Relaxed surfaces of HfN (Fm-3m)

Miller indices refer to the conventional cell with roughly a = 4.5 Å. A slab's termination, or an adsorbate's site, needn't be the most stable one. Unless it was free, the lattice is the bulk crystal's, which may come from another functional.

A (100) slab with F added as an adsorbate (FHf16N16), relaxed in RPBE with the first 16 atoms held:
33
Lattice="6.4688 0 0 0 6.4688 0 0 0 21.8612" pbc="T T F"
N 1.617 1.617 6.19
N 4.852 1.617 6.19
N 1.617 4.852 6.19
N 4.852 4.852 6.19
Hf 0 0 6.359
Hf 3.234 0 6.359
Hf 0 3.234 6.359
Hf 3.234 3.234 6.359
N 0 0 8.507
N 3.234 0 8.507
N 0 3.234 8.507
N 3.234 3.234 8.507
Hf 1.617 1.617 8.561
Hf 4.852 1.617 8.561
Hf 1.617 4.852 8.561
Hf 4.852 4.852 8.561
Hf 0.019 0.019 10.768
Hf 3.216 0.019 10.768
N 4.852 1.617 10.85
Hf 0.019 3.216 10.768
Hf 3.216 3.216 10.768
N 1.617 4.852 10.85
N 1.617 1.617 10.917
N 4.852 4.852 10.889
Hf 4.852 1.617 12.977
Hf 1.617 4.852 12.977
Hf 4.852 4.852 12.981
N 3.243 3.243 13.106
N 6.46 3.243 13.106
N 3.243 6.46 13.106
N 6.46 6.46 13.106
Hf 1.617 1.617 13.29
F 1.617 1.617 15.259
